Relaxed surfaces of Zr5Te4 (I4/m)

Miller indices refer to the conventional cell with roughly a = 10.8 Å, c = 3.9 Å. A slab's termination, or an adsorbate's site, needn't be the most stable one. Unless it was free, the lattice is the bulk crystal's, which may come from another functional.

A (110) slab (8 Te and 10 Zr atoms), relaxed in r2SCAN:
18
Lattice="3.8816 0 0 1.9408 7.6808 0 0 0 27.7867" pbc="T T F"
Te 1.941 5.937 7.491
Zr 1.941 0.399 7.872
Te 3.882 2.517 8.27
Zr 3.882 5.115 9.579
Zr 1.941 7.654 10.087
Zr 1.941 2.472 10.494
Te 1.941 5.094 11.786
Zr 3.882 7.196 12.494
Te 3.882 1.725 12.613
Te 3.882 5.955 15.173
Zr 3.882 0.485 15.293
Te 1.941 2.587 16.001
Zr 1.941 5.209 17.293
Zr 1.941 0.027 17.699
Zr 3.882 2.566 18.207
Te 3.882 5.163 19.517
Zr 1.941 7.282 19.914
Te 1.941 1.743 20.296

A (110) slab with H added as an adsorbate (1 H, 16 Te and 20 Zr atoms), relaxed in r2SCAN with the first 18 atoms held:
37
Lattice="7.7632 0 0 1.9408 7.6808 0 0 0 27.7867" pbc="T T F"
Te 1.941 5.937 6.241
Te 5.822 5.937 6.241
Zr 1.941 0.399 6.622
Zr 5.822 0.399 6.622
Te 3.882 2.517 7.02
Te 7.763 2.517 7.02
Zr 3.882 5.115 8.329
Zr 7.763 5.115 8.329
Zr 1.941 7.654 8.837
Zr 5.822 7.654 8.837
Zr 1.941 2.472 9.244
Zr 5.822 2.472 9.244
Te 1.941 5.094 10.536
Te 5.822 5.094 10.536
Zr 3.882 7.196 11.244
Zr 7.763 7.196 11.244
Te 3.882 1.725 11.363
Te 7.763 1.725 11.363
Te 3.882 5.985 13.934
Te 7.763 5.982 13.938
Zr 3.884 0.515 14.047
Zr 7.762 0.517 14.051
Te 1.946 2.614 14.75
Te 5.818 2.621 14.752
Zr 5.818 5.226 16.048
Zr 1.946 5.219 16.06
Zr 1.881 0.061 16.451
Zr 5.884 0.066 16.453
H 3.882 0.497 16.721
Zr 3.879 2.612 16.976
Zr 7.765 2.616 16.952
Te 3.887 5.206 18.281
Te 7.756 5.206 18.27
Zr 5.824 7.356 18.611
Zr 1.94 7.317 18.69
Te 1.923 1.794 19.071
Te 5.84 1.797 19.075

A (110) slab with H added as an adsorbate (1 H, 16 Te and 20 Zr atoms), relaxed in r2SCAN with the first 18 atoms held:
37
Lattice="7.7632 0 0 1.9408 7.6808 0 0 0 27.7867" pbc="T T F"
Te 1.941 5.937 6.241
Te 5.822 5.937 6.241
Zr 1.941 0.399 6.622
Zr 5.822 0.399 6.622
Te 3.882 2.517 7.02
Te 7.763 2.517 7.02
Zr 3.882 5.115 8.329
Zr 7.763 5.115 8.329
Zr 1.941 7.654 8.837
Zr 5.822 7.654 8.837
Zr 1.941 2.472 9.244
Zr 5.822 2.472 9.244
Te 1.941 5.094 10.536
Te 5.822 5.094 10.536
Zr 3.882 7.196 11.244
Zr 7.763 7.196 11.244
Te 3.882 1.725 11.363
Te 7.763 1.725 11.363
Te 7.763 5.978 13.883
Zr 3.838 0.462 14.016
Zr 7.808 0.461 14.009
Te 3.882 5.905 13.952
Te 5.844 2.544 14.675
Te 1.924 2.571 14.807
Zr 1.812 5.235 16.032
Zr 5.948 5.174 16.017
Zr 3.868 7.677 16.5
Zr 7.781 7.672 16.471
Zr 3.997 2.392 16.922
Zr 7.649 2.539 16.968
Te 3.898 4.986 18.067
Te 7.737 5.229 18.375
Zr 2.231 7.189 18.893
Zr 5.525 7.213 18.891
Te 1.931 1.917 18.969
Te 5.832 1.505 19.135
H 3.879 6.963 20.045

A (110) slab with N added as an adsorbate (1 N, 16 Te and 20 Zr atoms), relaxed in r2SCAN with the first 18 atoms held:
37
Lattice="7.7632 0 0 1.9408 7.6808 0 0 0 27.7867" pbc="T T F"
Te 1.941 5.937 6.241
Te 5.822 5.937 6.241
Zr 1.941 0.399 6.622
Zr 5.822 0.399 6.622
Te 3.882 2.517 7.02
Te 7.763 2.517 7.02
Zr 3.882 5.115 8.329
Zr 7.763 5.115 8.329
Zr 1.941 7.654 8.837
Zr 5.822 7.654 8.837
Zr 1.941 2.472 9.244
Zr 5.822 2.472 9.244
Te 1.941 5.094 10.536
Te 5.822 5.094 10.536
Zr 3.882 7.196 11.244
Zr 7.763 7.196 11.244
Te 3.882 1.725 11.363
Te 7.763 1.725 11.363
Te 3.885 5.868 13.939
Te 7.758 5.943 13.863
Zr 3.842 0.42 13.997
Zr 7.807 0.413 13.991
Te 5.847 2.486 14.686
Te 1.923 2.514 14.814
Zr 5.981 5.137 15.997
Zr 1.786 5.22 15.999
Zr 3.872 7.611 16.521
Zr 7.788 7.607 16.495
Zr 3.998 2.267 16.939
Zr 7.66 2.464 16.97
Te 3.889 4.924 17.948
Te 7.733 5.165 18.404
Te 1.939 1.892 18.912
Te 5.831 1.412 19.181
Zr 2.311 7.062 19.182
Zr 5.428 7.084 19.208
N 3.864 6.848 20.34

A (110) slab with N added as an adsorbate (1 N, 16 Te and 20 Zr atoms), relaxed in r2SCAN with the first 18 atoms held:
37
Lattice="7.7632 0 0 1.9408 7.6808 0 0 0 27.7867" pbc="T T F"
Te 1.941 5.937 6.241
Te 5.822 5.937 6.241
Zr 1.941 0.399 6.622
Zr 5.822 0.399 6.622
Te 3.882 2.517 7.02
Te 7.763 2.517 7.02
Zr 3.882 5.115 8.329
Zr 7.763 5.115 8.329
Zr 1.941 7.654 8.837
Zr 5.822 7.654 8.837
Zr 1.941 2.472 9.244
Zr 5.822 2.472 9.244
Te 1.941 5.094 10.536
Te 5.822 5.094 10.536
Zr 3.882 7.196 11.244
Zr 7.763 7.196 11.244
Te 3.882 1.725 11.363
Te 7.763 1.725 11.363
Te 7.737 5.979 13.972
Te 3.912 6.079 13.953
Zr 3.957 0.55 14.07
Zr 7.694 0.534 14.073
Te 1.951 2.556 14.534
Te 5.817 2.683 14.916
Zr 1.972 5.31 16.028
Zr 5.779 5.331 16.132
Zr 5.818 0.112 16.513
Zr 1.925 0.119 16.552
Zr 3.664 2.7 17.078
Zr 7.977 2.664 17.071
N 1.928 3.705 17.215
Te 7.678 5.375 18.444
Te 3.951 5.392 18.502
Zr 1.88 7.399 18.82
Zr 5.845 7.495 18.778
Te 5.832 1.949 19.076
Te 1.886 1.689 19.512

A (110) slab (16 Te and 20 Zr atoms), relaxed in r2SCAN with the first 18 atoms held:
36
Lattice="7.7632 0 0 1.9408 7.6808 0 0 0 27.7867" pbc="T T F"
Te 1.941 5.937 6.241
Te 5.822 5.937 6.241
Zr 1.941 0.399 6.622
Zr 5.822 0.399 6.622
Te 3.882 2.517 7.02
Te 7.763 2.517 7.02
Zr 3.882 5.115 8.329
Zr 7.763 5.115 8.329
Zr 1.941 7.654 8.837
Zr 5.822 7.654 8.837
Zr 1.941 2.472 9.244
Zr 5.822 2.472 9.244
Te 1.941 5.094 10.536
Te 5.822 5.094 10.536
Zr 3.882 7.196 11.244
Zr 7.763 7.196 11.244
Te 3.882 1.725 11.363
Te 7.763 1.725 11.363
Te 3.882 5.954 13.921
Te 7.763 5.954 13.922
Zr 3.882 0.483 14.039
Zr 7.764 0.483 14.039
Te 5.824 2.585 14.749
Te 1.941 2.585 14.75
Zr 1.94 5.208 16.04
Zr 5.823 5.209 16.04
Zr 1.94 0.024 16.447
Zr 5.823 0.026 16.447
Zr 3.883 2.56 16.955
Zr 7.763 2.562 16.956
Te 3.88 5.16 18.261
Te 7.761 5.162 18.263
Zr 1.941 7.276 18.663
Zr 5.82 7.277 18.663
Te 1.941 1.741 19.042
Te 5.823 1.74 19.046
